Relaxed structures: NiZn with Pt on 2 of 10 Ni sites and Sb on 4 of 10 Zn sites

The cell and atoms relaxed within their starting symmetry. The learned potential PET-MAD chose the sites of any additives.

The crystal (Ni8Pt2Sb4Zn6), relaxed in r2SCAN:
{"group": "Cm", "cell": {"a": 13.305, "b": 5.478, "c": 10.246, "beta": 130.2}, "sites": [["Ni", "4b", 0.0496, 0.2404, 0.1952], ["Ni", "4b", 0.1708, 0.2436, 0.6296], ["Ni", "4b", 0.2954, 0.2336, 0.3229], ["Ni", "4b", 0.2976, 0.2457, 0.0752], ["Pt", "4b", 0.4377, 0.2484, 0.7798], ["Sb", "2a", 0.2414, 0.5, 0.4737], ["Sb", "2a", 0.3427, 0.5, 0.9157], ["Sb", "2a", 0.4711, 0.5, 0.3596], ["Sb", "2a", 0.4985, 0, 0.6086], ["Zn", "2a", 0.1203, 0, 0.7981], ["Zn", "2a", 0.1296, 0.5, 0.0593], ["Zn", "2a", 0.13, 0, 0.0616], ["Zn", "2a", 0.2306, 0, 0.4732], ["Zn", "2a", 0.3667, 0, 0.9337], ["Zn", "2a", 0.4671, 0, 0.3112]]}
